Relaxed structures from a DFT study of MoOI4 adsorbed on Si-terminated tetragonal MoSi2(112)

They can include metastable forms and reference structures, such as a clean host or a free molecule. Learned potentials proposed many of the starting structures, and made any amorphous part.

A slab (I4Mo25OSi60, net moment 1 μB), relaxed in rev-vdW-DF2 with the first 48 atoms held:
90
Lattice="12.8556 0 0 -3.222 9.6417 0 0 0 25" pbc="T T F"
Si 3.178 3.18 6
Si 9.606 3.18 6
Si -0.039 6.394 6
Si 6.389 6.394 6
Si 3.172 9.608 6
Si 9.6 9.608 6
Si 5.609 2.397 6.673
Si 12.036 2.397 6.673
Si 2.392 5.611 6.673
Si 8.82 5.611 6.673
Si -0.825 8.825 6.673
Si 5.603 8.825 6.673
Mo 1.581 1.583 7.321
Mo 8.009 1.583 7.321
Mo 4.793 4.797 7.321
Mo 11.22 4.797 7.321
Mo 1.576 8.011 7.321
Mo 8.004 8.011 7.321
Si 3.982 0.769 7.968
Si 10.41 0.769 7.968
Si 0.765 3.983 7.968
Si 7.193 3.983 7.968
Si 3.977 7.197 7.968
Si 10.404 7.197 7.968
Si 3.196 3.199 8.641
Si 9.624 3.199 8.641
Si -0.02 6.413 8.641
Si 6.407 6.413 8.641
Si 3.191 9.627 8.641
Si 9.619 9.627 8.641
Mo 5.597 2.385 9.289
Mo 12.024 2.385 9.289
Mo 2.38 5.599 9.289
Mo 8.808 5.599 9.289
Mo -0.836 8.813 9.289
Mo 5.591 8.813 9.289
Si 1.57 1.571 9.937
Si 7.997 1.571 9.937
Si 4.781 4.785 9.937
Si 11.209 4.785 9.937
Si 1.564 7.999 9.937
Si 7.992 7.999 9.937
Si 4 0.787 10.609
Si 10.428 0.787 10.609
Si 0.784 4.001 10.609
Si 7.212 4.001 10.609
Si 3.995 7.215 10.609
Si 10.423 7.215 10.609
Mo 3.192 3.183 11.266
Mo 9.626 3.209 11.324
Mo -0.028 6.407 11.271
Mo 6.381 6.395 11.283
Mo 3.189 9.614 11.255
Mo 9.622 9.613 11.28
Si 5.604 2.403 11.827
Si 8.715 5.744 11.812
Si 12.04 2.366 11.874
Si 2.413 5.608 11.866
Si -0.834 8.826 11.86
Si 5.622 8.804 11.893
Si -1.415 4.748 12.534
Si 7.99 1.569 12.561
Si 1.615 1.58 12.728
Si 4.783 4.766 12.704
Si 1.598 8 12.72
Si 7.997 8.003 12.82
Mo 4.03 0.793 13.159
Mo 10.435 0.81 13.175
Mo 0.843 4 13.187
Mo 7.204 3.972 13.198
Mo 4.009 7.214 13.174
Mo -2.403 7.257 13.207
Si 9.55 4.9 13.796
Si 3.225 9.566 13.836
Si 3.259 3.147 13.876
Si 0.034 6.366 13.878
Si -3.205 9.632 13.865
Si 6.356 6.544 13.953
Si -0.557 8.741 14.325
Si 5.788 2.232 14.352
Si -0.69 2.349 14.428
Si 9.249 2.576 14.368
Si 2.548 5.547 14.373
Si 5.713 8.839 14.461
O 6.822 5.276 14.946
Mo 8.45 4.289 15.91
I 9.706 6.816 16.006
I 6.473 2.408 16.83
I 10.908 3.143 16.988
I 7.967 5.19 18.52

A slab (I4Mo25OSi60, net moment 1.1 μB), relaxed in rev-vdW-DF2 with the first 48 atoms held:
90
Lattice="12.8556 0 0 -3.222 9.6417 0 0 0 25" pbc="T T F"
Si 3.178 3.18 6
Si 9.606 3.18 6
Si -0.039 6.394 6
Si 6.389 6.394 6
Si 3.172 9.608 6
Si 9.6 9.608 6
Si 5.609 2.397 6.673
Si 12.036 2.397 6.673
Si 2.392 5.611 6.673
Si 8.82 5.611 6.673
Si -0.825 8.825 6.673
Si 5.603 8.825 6.673
Mo 1.581 1.583 7.321
Mo 8.009 1.583 7.321
Mo 4.793 4.797 7.321
Mo 11.22 4.797 7.321
Mo 1.576 8.011 7.321
Mo 8.004 8.011 7.321
Si 3.982 0.769 7.968
Si 10.41 0.769 7.968
Si 0.765 3.983 7.968
Si 7.193 3.983 7.968
Si 3.977 7.197 7.968
Si 10.404 7.197 7.968
Si 3.196 3.199 8.641
Si 9.624 3.199 8.641
Si -0.02 6.413 8.641
Si 6.407 6.413 8.641
Si 3.191 9.627 8.641
Si 9.619 9.627 8.641
Mo 5.597 2.385 9.289
Mo 12.024 2.385 9.289
Mo 2.38 5.599 9.289
Mo 8.808 5.599 9.289
Mo -0.836 8.813 9.289
Mo 5.591 8.813 9.289
Si 1.57 1.571 9.937
Si 7.997 1.571 9.937
Si 4.781 4.785 9.937
Si 11.209 4.785 9.937
Si 1.564 7.999 9.937
Si 7.992 7.999 9.937
Si 4 0.787 10.609
Si 10.428 0.787 10.609
Si 0.784 4.001 10.609
Si 7.212 4.001 10.609
Si 3.995 7.215 10.609
Si 10.423 7.215 10.609
Mo 3.176 9.618 11.244
Mo 3.192 3.194 11.254
Mo 9.609 3.2 11.28
Mo -0.026 6.411 11.263
Mo 6.399 6.408 11.273
Mo 9.623 9.623 11.258
Si 5.619 2.394 11.837
Si 12.032 2.417 11.832
Si 2.411 5.613 11.849
Si -0.821 8.825 11.844
Si 8.831 5.601 11.884
Si 5.612 8.819 11.852
Si 1.564 1.587 12.702
Si 7.975 1.575 12.7
Si 4.794 4.808 12.732
Si 1.557 8.022 12.698
Si 7.987 8.033 12.722
Si 11.181 4.783 12.798
Mo 10.459 0.811 13.107
Mo 0.798 4.023 13.149
Mo 4.007 0.816 13.179
Mo 7.223 4.007 13.169
Mo 4.011 7.25 13.187
Mo 10.427 7.24 13.163
Si 6.32 0.008 13.83
Si 3.097 3.219 13.842
Si -0.104 6.416 13.862
Si 6.329 6.425 13.88
Si 9.558 9.633 13.868
Si 9.544 3.09 13.951
Si -0.82 2.484 14.348
Si 2.273 5.844 14.305
Si -0.891 8.978 14.299
Si 5.406 2.748 14.361
Si 5.411 9.277 14.408
Si 8.632 5.934 14.459
O 8.716 5.557 16.097
Mo 8.575 3.652 16.203
I 8.421 0.608 16.832
I 11.274 3.234 16.812
I 5.778 3.387 16.824
I 8.51 3.77 18.997

A slab (I4Mo25OSi60, net moment 1.1 μB), relaxed in rev-vdW-DF2 with the first 48 atoms held:
90
Lattice="12.8556 0 0 -3.222 9.6417 0 0 0 25" pbc="T T F"
Si 3.178 3.18 6
Si 9.606 3.18 6
Si -0.039 6.394 6
Si 6.389 6.394 6
Si 3.172 9.608 6
Si 9.6 9.608 6
Si 5.609 2.397 6.673
Si 12.036 2.397 6.673
Si 2.392 5.611 6.673
Si 8.82 5.611 6.673
Si -0.825 8.825 6.673
Si 5.603 8.825 6.673
Mo 1.581 1.583 7.321
Mo 8.009 1.583 7.321
Mo 4.793 4.797 7.321
Mo 11.22 4.797 7.321
Mo 1.576 8.011 7.321
Mo 8.004 8.011 7.321
Si 3.982 0.769 7.968
Si 10.41 0.769 7.968
Si 0.765 3.983 7.968
Si 7.193 3.983 7.968
Si 3.977 7.197 7.968
Si 10.404 7.197 7.968
Si 3.196 3.199 8.641
Si 9.624 3.199 8.641
Si -0.02 6.413 8.641
Si 6.407 6.413 8.641
Si 3.191 9.627 8.641
Si 9.619 9.627 8.641
Mo 5.597 2.385 9.289
Mo 12.024 2.385 9.289
Mo 2.38 5.599 9.289
Mo 8.808 5.599 9.289
Mo -0.836 8.813 9.289
Mo 5.591 8.813 9.289
Si 1.57 1.571 9.937
Si 7.997 1.571 9.937
Si 4.781 4.785 9.937
Si 11.209 4.785 9.937
Si 1.564 7.999 9.937
Si 7.992 7.999 9.937
Si 4 0.787 10.609
Si 10.428 0.787 10.609
Si 0.784 4.001 10.609
Si 7.212 4.001 10.609
Si 3.995 7.215 10.609
Si 10.423 7.215 10.609
Mo 3.176 9.619 11.237
Mo 9.613 9.613 11.238
Mo 3.208 3.171 11.286
Mo 9.619 3.189 11.267
Mo -0.032 6.431 11.277
Mo 6.399 6.404 11.261
Si 12.031 2.411 11.845
Si 2.401 5.623 11.844
Si 8.82 5.616 11.844
Si 5.614 8.843 11.844
Si 5.621 2.372 11.881
Si -0.836 8.844 11.856
Si 1.565 1.557 12.69
Si 4.79 4.782 12.733
Si 11.223 4.773 12.74
Si 1.609 8.007 12.696
Si 7.995 7.995 12.731
Si 8.008 1.575 12.766
Mo 0.813 4.035 13.108
Mo 10.466 0.808 13.182
Mo 7.218 4.012 13.164
Mo -2.418 7.24 13.181
Mo 4.021 7.232 13.152
Mo 4.048 0.779 13.252
Si 3.231 9.613 13.823
Si 9.617 9.554 13.81
Si 9.637 3.139 13.885
Si 3.08 3.15 13.91
Si 0.053 6.293 13.869
Si 6.42 6.374 13.866
Si 8.983 5.527 14.3
Si -0.554 8.524 14.339
Si 5.706 8.817 14.316
Si -0.405 2.228 14.389
Si 2.646 5.524 14.396
Si 5.699 2.484 14.494
O 3.349 0.046 15.294
Mo 3.712 1.951 16.026
I 0.77 1.94 16.7
I 6.361 1.558 16.902
I 3.53 4.665 16.903
I 3.339 1.179 18.715

A slab (I4Mo25OSi60, net moment 0.9 μB), relaxed in rev-vdW-DF2 with the first 48 atoms held:
90
Lattice="12.8556 0 0 -3.222 9.6417 0 0 0 25" pbc="T T F"
Si 3.178 3.18 6
Si 9.606 3.18 6
Si -0.039 6.394 6
Si 6.389 6.394 6
Si 3.172 9.608 6
Si 9.6 9.608 6
Si 5.609 2.397 6.673
Si 12.036 2.397 6.673
Si 2.392 5.611 6.673
Si 8.82 5.611 6.673
Si -0.825 8.825 6.673
Si 5.603 8.825 6.673
Mo 1.581 1.583 7.321
Mo 8.009 1.583 7.321
Mo 4.793 4.797 7.321
Mo 11.22 4.797 7.321
Mo 1.576 8.011 7.321
Mo 8.004 8.011 7.321
Si 3.982 0.769 7.968
Si 10.41 0.769 7.968
Si 0.765 3.983 7.968
Si 7.193 3.983 7.968
Si 3.977 7.197 7.968
Si 10.404 7.197 7.968
Si 3.196 3.199 8.641
Si 9.624 3.199 8.641
Si -0.02 6.413 8.641
Si 6.407 6.413 8.641
Si 3.191 9.627 8.641
Si 9.619 9.627 8.641
Mo 5.597 2.385 9.289
Mo 12.024 2.385 9.289
Mo 2.38 5.599 9.289
Mo 8.808 5.599 9.289
Mo -0.836 8.813 9.289
Mo 5.591 8.813 9.289
Si 1.57 1.571 9.937
Si 7.997 1.571 9.937
Si 4.781 4.785 9.937
Si 11.209 4.785 9.937
Si 1.564 7.999 9.937
Si 7.992 7.999 9.937
Si 4 0.787 10.609
Si 10.428 0.787 10.609
Si 0.784 4.001 10.609
Si 7.212 4.001 10.609
Si 3.995 7.215 10.609
Si 10.423 7.215 10.609
Mo -0.026 6.404 11.249
Mo 3.191 3.197 11.268
Mo 9.606 3.178 11.254
Mo 6.413 6.4 11.28
Mo 3.176 9.616 11.257
Mo 9.611 9.632 11.282
Si 5.598 2.405 11.845
Si 2.383 5.628 11.84
Si -0.816 8.824 11.833
Si 5.619 8.804 11.85
Si 11.988 2.45 11.885
Si 8.875 5.563 11.881
Si 7.955 1.539 12.599
Si 1.594 1.591 12.667
Si 4.793 4.79 12.699
Si 11.208 4.78 12.711
Si 1.592 8.024 12.742
Si 8.008 8.022 12.671
Mo 4.011 0.825 13.167
Mo 10.442 0.799 13.18
Mo 0.812 4.021 13.159
Mo 7.23 4.002 13.176
Mo -2.392 7.235 13.162
Mo 4.014 7.237 13.168
Si 0.039 6.438 13.817
Si 9.434 3.003 13.91
Si 3.172 3.166 13.879
Si 6.307 6.415 13.88
Si 9.618 9.521 13.885
Si 3.142 9.626 13.881
Si 5.656 2.467 14.324
Si 5.512 9.043 14.321
Si -0.431 2.17 14.397
O 10.606 4.174 14.382
Si 2.588 5.529 14.377
Si 8.588 5.99 14.395
Si -0.728 8.858 14.37
Mo -1.09 5.313 15.59
I 1.571 5.391 16.843
I 11.908 2.583 16.938
I 9.043 5.47 16.932
I -0.981 7.957 16.864

A slab (I4Mo25OSi60), relaxed in rev-vdW-DF2 with the first 48 atoms held:
90
Lattice="12.8556 0 0 -3.222 9.6417 0 0 0 25" pbc="T T F"
Si 3.178 3.18 6
Si 9.606 3.18 6
Si -0.039 6.394 6
Si 6.389 6.394 6
Si 3.172 9.608 6
Si 9.6 9.608 6
Si 5.609 2.397 6.673
Si 12.036 2.397 6.673
Si 2.392 5.611 6.673
Si 8.82 5.611 6.673
Si -0.825 8.825 6.673
Si 5.603 8.825 6.673
Mo 1.581 1.583 7.321
Mo 8.009 1.583 7.321
Mo 4.793 4.797 7.321
Mo 11.22 4.797 7.321
Mo 1.576 8.011 7.321
Mo 8.004 8.011 7.321
Si 3.982 0.769 7.968
Si 10.41 0.769 7.968
Si 0.765 3.983 7.968
Si 7.193 3.983 7.968
Si 3.977 7.197 7.968
Si 10.404 7.197 7.968
Si 3.196 3.199 8.641
Si 9.624 3.199 8.641
Si -0.02 6.413 8.641
Si 6.407 6.413 8.641
Si 3.191 9.627 8.641
Si 9.619 9.627 8.641
Mo 5.597 2.385 9.289
Mo 12.024 2.385 9.289
Mo 2.38 5.599 9.289
Mo 8.808 5.599 9.289
Mo -0.836 8.813 9.289
Mo 5.591 8.813 9.289
Si 1.57 1.571 9.937
Si 7.997 1.571 9.937
Si 4.781 4.785 9.937
Si 11.209 4.785 9.937
Si 1.564 7.999 9.937
Si 7.992 7.999 9.937
Si 4 0.787 10.609
Si 10.428 0.787 10.609
Si 0.784 4.001 10.609
Si 7.212 4.001 10.609
Si 3.995 7.215 10.609
Si 10.423 7.215 10.609
Mo 3.174 3.195 11.266
Mo 9.624 3.205 11.303
Mo -0.042 6.417 11.27
Mo 6.414 6.402 11.278
Mo 3.178 9.624 11.255
Mo 9.612 9.614 11.293
Si 5.595 2.395 11.839
Si 12.014 2.392 11.915
Si 2.392 5.634 11.855
Si 8.81 5.598 11.851
Si -0.8 8.804 11.877
Si 5.617 8.815 11.851
Si -1.583 4.833 12.502
Si 7.945 1.539 12.627
Si 1.564 1.627 12.674
Si 4.761 4.799 12.715
Si 7.982 7.991 12.724
Si 1.594 8.05 12.771
Mo 4.022 7.233 13.14
Mo 4.006 0.832 13.174
Mo 10.452 0.796 13.197
Mo 0.743 4.028 13.18
Mo 7.225 4.006 13.176
Mo 10.459 7.157 13.209
Si 9.395 3 13.929
Si 3.102 3.215 13.87
Si 0.204 6.412 13.883
Si 6.305 6.431 13.871
Si 3.116 9.637 13.891
Si 9.523 9.557 13.891
Si 5.517 2.585 14.303
Si 5.462 9.065 14.321
Si 8.562 5.827 14.417
Si -1.033 9.21 14.403
Si 2.537 5.651 14.482
Si 11.991 2.564 14.6
O 10.579 3.639 15.048
Mo -1.777 5.659 15.153
I -0.848 7.842 16.751
I -0.164 2.072 16.985
I 2.716 5.553 16.99
I 8.848 5.817 17.032
